Relaxed structures from a DFT study of an N dangling bond (backed by two Si) near the interface of Si3N4 on Si(001)

They can include metastable forms and reference structures, such as a clean host or a free molecule. Learned potentials proposed many of the starting structures, and made any amorphous part.

A reaction's end (H18N72Si163, charge +1, net moment 1 μB), relaxed in r2SCAN:
253
Lattice="11.5491 0 0 0 11.5491 0 0.5542 0.4135 28.1478" pbc="T T T"
N 6.836 3.529 0.021
Si 6.567 8.945 0.027
N 6.58 10.635 0.13
N 11.4 4.969 0.17
N 4.031 3.939 0.476
N 4.164 0.213 0.571
Si 10.005 4.27 0.74
Si 9.725 0.391 0.787
Si 9.73 8.457 0.925
Si 2.465 3.45 1.126
Si 5.628 3.802 1.217
Si 2.553 11.518 1.228
Si 2.796 7.722 1.299
Si 5.653 11.41 1.406
Si 5.199 7.837 1.528
H 9.586 5.043 2.102
Si 9.955 2.261 2.232
Si 2.094 5.66 2.293
Si 5.875 5.821 2.51
Si 9.772 6.527 2.486
Si 9.629 10.144 2.501
Si 5.985 1.917 2.579
Si 2.16 9.627 2.572
Si 2.264 1.806 2.703
Si 5.709 9.668 2.927
Si 8.023 2.155 3.731
Si 0.215 6.061 3.717
Si 0.201 2.133 3.789
Si 7.835 6.099 3.822
Si 0.102 9.88 3.772
Si 3.936 5.776 3.867
Si 7.806 9.852 3.963
Si 4.138 1.932 4.054
Si 3.831 9.739 4.217
Si 0.17 4.103 5.113
Si 7.925 4.089 5.117
Si 0.159 0.22 5.205
Si 7.883 0.274 5.237
Si 0.166 7.933 5.162
Si 4.037 3.936 5.294
Si 3.944 7.695 5.316
Si 7.825 7.917 5.292
Si 3.997 0.121 5.497
Si 9.82 4.062 6.521
Si 9.8 0.182 6.607
Si 2.057 4.031 6.561
Si 6.011 4.035 6.556
Si 2.02 7.857 6.622
Si 5.901 7.852 6.628
Si 9.801 7.869 6.568
Si 2.006 0.203 6.694
Si 6.001 0.187 6.691
Si 9.803 2.153 7.921
Si 9.805 5.952 7.943
Si 2.032 2.155 7.988
Si 5.967 2.15 7.98
Si 2.05 5.932 7.96
Si 5.957 5.929 7.966
Si 2.064 9.774 7.985
Si 5.956 9.767 7.994
Si 9.801 9.778 7.964
Si 4 2.159 9.296
Si 7.899 2.154 9.317
Si 11.679 2.156 9.35
Si 11.705 5.939 9.339
Si 4 5.959 9.29
Si 7.88 5.952 9.315
Si 7.876 9.743 9.347
Si 4.007 9.781 9.321
Si 11.709 9.752 9.36
Si 4.008 0.193 10.6
Si 7.883 0.188 10.605
Si 11.713 0.184 10.629
Si 3.989 4.071 10.682
Si 7.871 4.066 10.715
Si 11.711 4.065 10.741
Si 4.008 7.848 10.702
Si 7.866 7.822 10.742
Si 11.724 7.824 10.749
Si 5.942 0.227 11.924
Si 2.097 0.211 11.961
Si 5.907 4.09 12.043
Si 9.792 11.676 11.967
Si 2.104 4.085 12.098
Si 9.79 4.077 12.091
Si 2.115 7.833 12.125
Si 5.911 7.829 12.1
Si 9.792 7.786 12.109
Si 5.876 2.13 13.31
Si 9.802 2.063 13.265
Si 2.07 9.859 13.329
Si 5.973 9.87 13.273
Si 2.141 2.108 13.351
Si 9.795 9.763 13.351
Si 2.137 5.934 13.602
Si 5.877 5.915 13.559
Si 9.799 5.921 13.592
Si 7.846 2.025 14.528
Si 11.726 2.026 14.593
Si 4.044 10.021 14.572
Si 7.858 9.739 14.674
Si 11.706 9.778 14.715
Si 4.021 2.2 14.791
Si 7.806 5.848 14.919
Si 11.761 5.926 14.987
Si 4.024 5.927 15.116
Si 7.854 11.72 15.917
Si 4.122 8.219 15.971
Si 11.637 11.727 16.017
Si 4.015 0.282 16.118
Si 7.871 3.745 16.075
Si 11.72 3.794 16.094
Si 7.774 7.868 16.142
Si 11.839 7.979 16.244
Si 3.999 3.809 16.574
H 9.607 9.79 17.127
Si 9.682 0.68 17.287
Si 9.802 3.156 17.28
Si 9.741 8.302 17.309
Si 2.364 8.678 17.397
Si 6.03 11.703 17.389
Si 1.994 11.787 17.399
Si 5.909 8.529 17.465
Si 6.178 3.22 17.644
Si 1.814 3.31 17.731
N 6.076 10.134 18.174
N 2.108 10.246 18.252
N 6.285 1.551 18.449
N 1.631 1.639 18.473
N 2.777 7.431 18.544
N 5.662 7.375 18.737
H 6.393 6.672 18.809
N 9.816 3.999 18.866
N 6.66 4.336 18.941
N 1.347 4.527 18.934
H 11.591 7.178 18.898
H 6.788 10.096 18.915
N 4.029 5.096 19.431
Si 4.187 6.83 19.407
N 11.134 9.888 19.438
Si 9.929 11.152 19.406
Si 1.361 7.328 19.54
Si 9.824 8.711 19.616
Si 8.238 4.066 19.665
Si 11.343 4.248 19.755
Si 1.247 10.147 19.793
Si 0.79 1.365 20.049
N 8.751 10.075 20.124
N 10.677 0.871 20.219
Si 6.431 1.683 20.214
Si 5.381 4.302 20.19
Si 2.483 4.889 20.263
H 10.056 1.652 20.402
N 1.641 8.73 20.545
N 7.843 2.613 20.601
N 5.122 2.703 20.696
N 0.518 2.925 20.651
N 1.757 6.329 20.816
N 1.6 11.534 20.804
H 4.016 10.251 20.866
N 9.302 7.755 20.982
N 8.405 5.042 21.081
H 6.126 8.639 21.061
N 4.169 7.17 21.182
N 10.964 5.064 21.265
N 6.008 0.557 21.5
Si 2.592 7.724 21.526
H 6.529 5.794 21.607
Si 8.355 9.209 21.601
N 5.792 5.102 21.667
Si 9.607 6.144 21.678
N 6.63 9.211 21.738
N 3.106 4.371 21.81
N 4 10.393 21.878
Si 11.264 3.483 22.04
Si 8.315 3.579 21.985
Si 4.9 1.793 22.152
Si 4.295 5.701 22.219
Si 2.667 11.472 22.227
Si 5.712 10.568 22.288
N 3.186 1.573 22.358
N 9.799 2.768 22.373
H 11.605 8.756 22.483
Si 2.52 3.104 22.834
H 11.039 11.566 22.796
N 11.319 7.96 23.042
N 2.424 8.075 23.11
N 0.835 3.032 23.21
N 8.977 9.531 23.229
N 9.296 6.409 23.413
N 8.002 3.797 23.696
N 5.457 2.032 23.812
Si 9.831 8.074 23.825
N 2.112 10.835 23.802
N 10.905 11.518 23.806
N 8.237 0.937 23.854
Si 9.121 2.406 23.896
N 4.222 5.939 23.923
Si 1.119 7.419 23.926
N 6.063 10.82 23.999
N 1.367 5.777 24.082
H 4.444 7.912 24.246
Si 9.243 11.073 24.17
Si 2.68 9.242 24.311
Si 6.602 0.878 24.438
N 3.089 3.52 24.377
H 0.601 5.271 24.518
Si 8.39 5.317 24.463
N 4.314 8.817 24.688
Si 12.009 2.745 24.838
Si 2.824 5.193 24.762
Si 0.813 11.533 24.768
N 7.046 6.29 24.886
Si 5.497 5.63 25.024
N 10.294 2.511 25.065
Si 4.476 2.789 25.065
N 1.422 8.423 25.319
Si 5.57 9.762 25.279
N 1.303 1.477 25.531
N 10.112 8.383 25.55
N 5.242 4.13 25.799
N 11.965 4.088 25.898
N 8.826 10.829 25.851
N 9.106 4.87 26.002
N 11.904 10.698 26.139
N 6.595 0.999 26.187
Si 10.329 3.741 26.219
N 3.94 1.709 26.3
N 6.999 8.83 26.279
Si 11.684 9.015 26.256
Si 8.834 9.215 26.339
Si 6.776 7.065 26.443
N 2.81 5.334 26.497
N 4.778 10.561 26.533
N 5.203 6.511 26.579
Si 2.321 1.717 26.929
Si 5.05 0.623 26.991
H 4.045 10.027 26.982
Si 8.02 11.93 27.022
Si 4.431 5.059 27.072
Si 1.386 4.609 27.209
H 10.284 3.228 27.619
Si 8.563 5.068 27.66
N 7.8 6.578 27.696
Si 12.02 11.057 27.812
N 9.063 1.314 27.896
N 2.087 3.17 27.916
H 8.417 7.305 28.049
H 2.981 8.344 28.019
N 11.621 9.242 28.023
N 2.046 11.878 27.991
H 7.714 2.972 28.102
N 8.854 8.991 28.053

A reaction's end (H18N72Si163, charge +1, net moment 1 μB), relaxed in r2SCAN:
253
Lattice="11.5491 0 0 0 11.5491 0 0.5542 0.4135 28.1478" pbc="T T T"
N 6.868 3.53 0.029
Si 6.565 8.949 0.034
N 11.413 5.018 0.103
N 6.569 10.639 0.128
H 0.102 5.991 0.258
N 4.042 3.928 0.466
N 4.162 0.219 0.575
Si 9.724 0.447 0.796
Si 9.927 4.551 0.973
Si 9.721 8.465 0.961
Si 2.485 3.45 1.14
Si 5.645 3.795 1.211
Si 2.554 11.518 1.234
Si 2.815 7.724 1.325
Si 5.652 11.412 1.41
Si 5.213 7.833 1.54
Si 9.967 2.362 2.226
Si 2.128 5.663 2.346
Si 9.769 6.387 2.379
Si 5.885 5.807 2.506
Si 9.633 10.192 2.491
Si 5.996 1.916 2.58
Si 2.163 9.633 2.58
Si 2.27 1.804 2.711
Si 5.717 9.671 2.931
Si 8.037 2.159 3.73
Si 0.185 6.049 3.699
Si 0.204 2.144 3.791
Si 7.873 6.048 3.77
Si 0.098 9.881 3.769
Si 3.968 5.768 3.888
Si 7.821 9.849 3.956
Si 4.149 1.928 4.056
Si 3.839 9.736 4.221
Si 0.181 4.107 5.116
Si 7.928 4.078 5.121
Si 0.165 7.922 5.146
Si 0.163 0.221 5.2
Si 7.894 0.269 5.232
Si 7.852 7.883 5.245
Si 4.046 3.925 5.306
Si 3.953 7.695 5.321
Si 4.005 0.119 5.499
Si 9.827 4.057 6.52
Si 9.808 0.178 6.605
Si 2.063 4.029 6.566
Si 6.021 4.029 6.564
Si 2.02 7.849 6.612
Si 5.931 7.838 6.603
Si 9.806 7.859 6.555
Si 2.011 0.202 6.69
Si 6.012 0.184 6.688
Si 9.809 2.149 7.921
Si 9.81 5.948 7.939
Si 5.975 2.144 7.983
Si 2.037 2.151 7.989
Si 2.054 5.932 7.96
Si 5.965 5.928 7.962
Si 2.067 9.769 7.977
Si 5.971 9.755 7.978
Si 9.805 9.769 7.955
Si 7.907 2.149 9.319
Si 4.006 2.154 9.296
Si 7.886 5.948 9.314
Si 11.709 5.935 9.337
Si 4.007 5.958 9.287
Si 7.884 9.737 9.342
Si 4.018 9.772 9.306
Si 11.684 2.151 9.35
Si 11.713 9.744 9.353
Si 4.015 0.184 10.593
Si 7.888 0.181 10.604
Si 11.716 0.176 10.626
Si 3.995 4.069 10.678
Si 7.876 4.063 10.715
Si 11.714 4.061 10.74
Si 4.013 7.846 10.698
Si 7.87 7.819 10.74
Si 11.727 7.82 10.747
Si 5.946 0.221 11.921
Si 2.103 0.203 11.956
Si 5.91 4.086 12.041
Si 9.797 11.671 11.966
Si 2.109 4.081 12.095
Si 9.795 4.072 12.09
Si 2.119 7.83 12.122
Si 5.915 7.827 12.098
Si 9.796 7.783 12.108
Si 2.144 2.103 13.347
Si 5.878 2.125 13.308
Si 9.804 2.059 13.264
Si 2.072 9.855 13.329
Si 5.975 9.866 13.273
Si 9.796 9.759 13.352
Si 2.14 5.931 13.6
Si 5.879 5.912 13.557
Si 9.801 5.918 13.591
Si 7.849 2.021 14.527
Si 11.729 2.023 14.592
Si 4.045 10.018 14.573
Si 7.86 9.737 14.675
Si 11.708 9.776 14.715
Si 4.023 2.194 14.79
Si 7.808 5.845 14.918
Si 11.763 5.923 14.986
Si 4.025 5.924 15.115
Si 7.853 11.718 15.917
Si 4.122 8.216 15.973
Si 11.639 11.725 16.017
Si 4.016 0.28 16.121
Si 7.871 3.742 16.074
Si 11.721 3.791 16.094
Si 7.774 7.865 16.143
Si 11.839 7.976 16.245
Si 3.999 3.807 16.571
H 9.608 9.787 17.127
Si 9.683 0.678 17.286
Si 9.801 3.154 17.28
Si 9.741 8.299 17.309
Si 2.362 8.678 17.398
Si 6.031 11.7 17.39
Si 1.994 11.787 17.401
Si 5.91 8.527 17.466
Si 6.177 3.217 17.643
Si 1.813 3.309 17.732
N 6.079 10.131 18.176
N 2.108 10.246 18.256
N 6.286 1.549 18.451
N 1.629 1.64 18.477
N 2.774 7.433 18.549
N 5.661 7.373 18.739
H 6.387 6.664 18.804
N 9.814 3.997 18.868
N 6.658 4.335 18.94
N 1.345 4.526 18.937
H 11.588 7.181 18.902
H 6.798 10.094 18.91
N 4.026 5.097 19.434
Si 4.185 6.831 19.409
N 11.133 9.89 19.441
Si 9.929 11.154 19.406
Si 1.359 7.331 19.544
Si 9.823 8.713 19.616
Si 8.235 4.066 19.667
Si 11.34 4.248 19.757
Si 1.246 10.148 19.795
Si 0.788 1.367 20.051
N 8.749 10.077 20.123
N 10.674 0.872 20.222
Si 6.427 1.683 20.215
Si 5.379 4.3 20.187
Si 2.479 4.891 20.265
H 10.053 1.654 20.403
N 7.836 2.616 20.608
N 1.638 8.732 20.551
N 5.115 2.702 20.695
N 0.516 2.926 20.656
N 1.754 6.33 20.82
N 1.597 11.535 20.807
H 4.01 10.249 20.871
N 9.301 7.758 20.984
N 8.402 5.046 21.082
H 6.128 8.648 21.051
N 4.166 7.172 21.184
N 10.961 5.066 21.267
N 6.002 0.558 21.502
Si 2.588 7.725 21.531
H 6.529 5.79 21.604
Si 8.353 9.212 21.6
N 5.791 5.099 21.665
Si 9.604 6.148 21.679
N 6.627 9.213 21.738
N 3.101 4.372 21.813
N 3.996 10.392 21.883
Si 11.258 3.485 22.043
Si 8.309 3.585 21.99
Si 4.894 1.793 22.152
Si 4.295 5.702 22.213
Si 2.662 11.471 22.229
Si 5.708 10.568 22.289
N 3.18 1.573 22.361
N 9.793 2.773 22.378
H 11.602 8.757 22.481
Si 2.513 3.104 22.835
H 11.035 11.564 22.799
N 11.316 7.967 23.047
N 2.421 8.074 23.117
N 0.828 3.037 23.217
N 8.973 9.536 23.23
N 9.295 6.413 23.414
N 7.999 3.804 23.703
N 5.45 2.03 23.812
Si 9.826 8.08 23.827
N 2.107 10.835 23.806
N 10.901 11.52 23.809
N 8.23 0.939 23.854
Si 9.112 2.41 23.899
N 4.225 5.943 23.918
Si 1.112 7.425 23.932
N 6.059 10.82 24.001
N 1.363 5.782 24.09
H 4.446 7.919 24.242
Si 9.237 11.077 24.173
Si 2.677 9.243 24.317
Si 6.596 0.878 24.439
N 3.088 3.523 24.376
H 0.598 5.267 24.515
Si 8.395 5.324 24.472
Si 2.831 5.197 24.744
N 4.31 8.819 24.695
Si 11.989 2.738 24.839
Si 0.808 11.534 24.771
N 7.048 6.298 24.886
Si 5.501 5.635 25.018
N 10.281 2.506 25.072
Si 4.475 2.791 25.065
N 1.414 8.426 25.328
Si 5.566 9.767 25.284
N 1.299 1.48 25.533
N 10.105 8.39 25.553
N 5.247 4.132 25.792
N 11.95 4.077 25.906
N 8.821 10.834 25.854
N 9.118 4.886 26.008
N 11.898 10.707 26.146
N 6.588 1.004 26.187
Si 10.307 3.721 26.245
N 3.934 1.725 26.313
N 6.991 8.837 26.284
Si 11.671 9.028 26.258
Si 8.829 9.221 26.35
Si 6.774 7.072 26.443
N 2.819 5.331 26.487
N 4.764 10.572 26.528
N 5.199 6.513 26.573
Si 2.314 1.711 26.934
Si 5.046 0.63 26.997
H 4.038 10.037 26.986
Si 8.013 11.934 27.025
Si 4.448 5.056 27.068
Si 1.423 4.568 27.158
H 10.246 3.262 27.634
Si 8.587 5.084 27.674
N 7.794 6.582 27.693
Si 12.009 11.065 27.822
N 9.046 1.32 27.906
N 2.064 3.174 27.938
H 2.984 8.319 28.044
N 11.613 9.239 28.029
N 2.044 11.879 27.996
H 7.755 2.974 28.113
H 8.391 7.31 28.074
N 8.849 9 28.063

A reaction's end (H18N72Si163, charge +1, net moment 1 μB), relaxed in r2SCAN:
253
Lattice="11.5491 0 0 0 11.5491 0 0.5542 0.4135 28.1478" pbc="T T T"
Si 6.591 8.968 0.004
N 6.907 3.553 0.055
N 6.579 10.653 0.119
N 11.497 4.985 0.209
N 4.041 3.92 0.474
N 4.173 0.239 0.563
Si 9.743 0.452 0.796
Si 10.04 4.568 0.928
Si 9.739 8.463 0.944
Si 2.503 3.337 1.099
Si 5.655 3.802 1.212
Si 2.938 8.03 1.173
Si 2.567 11.52 1.209
H 2.281 6.546 1.253
Si 5.664 11.43 1.4
Si 5.279 7.858 1.533
Si 9.948 2.371 2.233
Si 1.995 5.402 2.417
Si 9.725 6.395 2.35
Si 5.853 5.806 2.503
Si 9.629 10.184 2.486
Si 6.002 1.923 2.58
Si 2.15 9.681 2.622
Si 2.26 1.763 2.73
Si 5.723 9.7 2.929
Si 8.036 2.149 3.739
Si 0.096 6.032 3.706
Si 0.181 2.121 3.789
Si 7.85 6.05 3.766
Si 11.617 9.87 3.782
Si 3.921 5.787 3.857
Si 7.825 9.849 3.961
Si 4.151 1.925 4.054
Si 3.854 9.739 4.233
Si 0.163 4.08 5.125
Si 7.909 4.076 5.115
Si 0.159 0.213 5.213
Si 7.885 0.267 5.241
Si 0.152 7.911 5.154
Si 7.838 7.883 5.246
Si 4.022 3.933 5.284
Si 3.93 7.696 5.319
Si 4.004 0.126 5.506
Si 9.803 4.053 6.524
Si 9.798 0.169 6.613
Si 2.051 4.025 6.567
Si 6 4.033 6.553
Si 2.009 7.837 6.62
Si 5.916 7.83 6.601
Si 9.791 7.851 6.559
Si 2.009 0.193 6.697
Si 6.007 0.178 6.698
Si 9.798 2.144 7.924
Si 9.8 5.942 7.944
Si 2.028 2.147 7.99
Si 5.96 2.147 7.978
Si 2.042 5.923 7.966
Si 5.952 5.925 7.962
Si 5.958 9.746 7.981
Si 2.057 9.76 7.982
Si 9.795 9.761 7.962
Si 3.997 2.15 9.298
Si 7.893 2.148 9.318
Si 7.874 5.942 9.316
Si 11.7 5.928 9.343
Si 3.997 5.951 9.291
Si 7.872 9.729 9.345
Si 4.008 9.763 9.312
Si 11.675 2.147 9.352
Si 11.705 9.737 9.358
Si 4.006 0.179 10.595
Si 7.877 0.178 10.602
Si 11.706 0.171 10.627
Si 3.987 4.064 10.684
Si 7.869 4.06 10.719
Si 11.706 4.056 10.746
Si 4.004 7.839 10.704
Si 7.861 7.812 10.745
Si 11.718 7.812 10.752
Si 5.939 0.216 11.923
Si 2.094 0.199 11.958
Si 5.904 4.081 12.045
Si 9.787 11.667 11.965
Si 2.102 4.076 12.1
Si 9.787 4.067 12.094
Si 2.111 7.825 12.127
Si 5.908 7.821 12.104
Si 9.787 7.778 12.111
Si 5.873 2.12 13.312
Si 9.798 2.054 13.266
Si 2.066 9.851 13.331
Si 5.968 9.863 13.277
Si 2.138 2.098 13.352
Si 9.788 9.754 13.354
Si 2.134 5.927 13.605
Si 5.873 5.907 13.563
Si 9.795 5.913 13.596
Si 7.845 2.015 14.528
Si 11.722 2.018 14.593
Si 4.039 10.017 14.575
Si 7.855 9.733 14.678
Si 11.701 9.774 14.715
Si 4.018 2.19 14.792
Si 7.804 5.842 14.921
Si 11.757 5.92 14.989
Si 4.021 5.921 15.119
Si 7.848 11.714 15.921
Si 4.12 8.215 15.975
Si 11.636 11.722 16.021
Si 4.011 0.277 16.125
Si 7.868 3.738 16.075
Si 11.719 3.787 16.095
Si 7.77 7.862 16.147
Si 11.839 7.975 16.246
Si 3.996 3.803 16.573
H 9.614 9.786 17.125
Si 9.68 0.677 17.286
Si 9.8 3.151 17.281
Si 9.741 8.298 17.307
Si 2.36 8.677 17.4
Si 6.028 11.698 17.389
Si 1.99 11.785 17.402
Si 5.907 8.526 17.468
Si 6.176 3.217 17.642
Si 1.812 3.307 17.732
N 6.072 10.13 18.18
N 2.11 10.245 18.258
N 6.285 1.549 18.449
N 1.628 1.639 18.479
N 2.773 7.433 18.551
N 5.66 7.372 18.742
H 6.386 6.663 18.804
N 9.815 3.994 18.868
N 6.658 4.335 18.94
N 1.346 4.525 18.937
H 11.587 7.18 18.905
H 6.794 10.093 18.91
N 4.026 5.096 19.435
Si 4.184 6.83 19.41
N 11.135 9.892 19.44
Si 9.931 11.157 19.405
Si 1.358 7.33 19.546
Si 9.826 8.715 19.611
Si 8.236 4.066 19.665
Si 11.341 4.247 19.757
Si 1.248 10.147 19.795
Si 0.79 1.368 20.053
N 8.751 10.078 20.12
N 10.676 0.873 20.226
Si 6.428 1.685 20.211
Si 5.38 4.302 20.187
Si 2.48 4.888 20.266
H 10.055 1.655 20.407
N 7.837 2.618 20.607
N 1.637 8.731 20.555
N 5.115 2.703 20.691
N 0.521 2.927 20.662
N 1.754 6.329 20.82
N 1.599 11.535 20.807
H 4.01 10.24 20.87
N 9.307 7.76 20.981
H 6.133 8.647 21.047
N 8.402 5.048 21.078
N 4.167 7.17 21.186
N 10.962 5.069 21.264
N 6.003 0.559 21.495
Si 2.59 7.721 21.53
H 6.526 5.793 21.605
Si 8.357 9.212 21.595
N 5.791 5.099 21.668
Si 9.605 6.149 21.673
N 6.631 9.212 21.734
N 3.102 4.373 21.817
N 3.999 10.392 21.881
Si 11.263 3.492 22.047
Si 8.31 3.589 21.987
Si 4.895 1.795 22.145
Si 4.295 5.701 22.22
Si 2.666 11.473 22.225
Si 5.713 10.569 22.28
N 3.182 1.574 22.362
N 9.797 2.78 22.376
H 11.619 8.75 22.474
Si 2.514 3.106 22.839
H 11.04 11.577 22.785
N 11.328 7.965 23.047
N 2.428 8.065 23.118
N 0.829 3.049 23.227
N 8.98 9.537 23.225
N 9.294 6.421 23.406
N 8.002 3.811 23.701
N 8.239 0.945 23.842
N 5.461 2.036 23.801
Si 9.836 8.081 23.818
N 2.111 10.833 23.8
N 10.905 11.526 23.795
Si 9.119 2.419 23.897
N 4.226 5.94 23.929
Si 1.12 7.419 23.938
N 6.07 10.822 23.992
N 1.361 5.778 24.113
Si 9.244 11.082 24.157
H 4.445 7.916 24.256
Si 2.682 9.243 24.308
Si 6.606 0.883 24.424
N 3.094 3.522 24.379
Si 8.398 5.333 24.466
H 0.602 5.278 24.569
N 4.316 8.824 24.696
Si 2.83 5.192 24.766
Si 0.807 11.533 24.759
Si 11.991 2.751 24.852
N 7.048 6.303 24.887
Si 5.505 5.632 25.024
N 10.282 2.517 25.075
Si 4.486 2.791 25.054
N 1.429 8.429 25.327
Si 5.579 9.768 25.273
N 1.301 1.476 25.52
N 10.12 8.389 25.546
N 5.259 4.126 25.798
N 8.832 10.84 25.84
N 11.951 4.076 25.94
N 9.124 4.905 25.999
N 11.897 10.706 26.135
N 6.606 1.011 26.176
N 3.949 1.702 26.281
Si 10.305 3.733 26.252
N 7.006 8.839 26.279
Si 11.688 9.022 26.259
Si 8.849 9.227 26.332
Si 6.785 7.069 26.446
N 2.824 5.317 26.502
N 4.799 10.568 26.536
N 5.211 6.507 26.591
Si 2.331 1.694 26.902
H 3.993 10.084 26.904
Si 5.068 0.633 26.982
Si 8.03 11.941 27.011
Si 4.445 5.048 27.069
Si 1.406 4.589 27.22
H 10.154 3.251 27.628
Si 8.624 5.106 27.673
N 7.811 6.596 27.701
Si 12.017 11.066 27.809
N 9.062 1.312 27.908
N 2.104 3.134 27.905
H 3.077 8.601 27.903
N 8.87 9.018 28.046
N 11.631 9.254 28.03
N 2.065 11.858 27.973
H 7.783 2.995 28.126
H 8.419 7.33 28.053
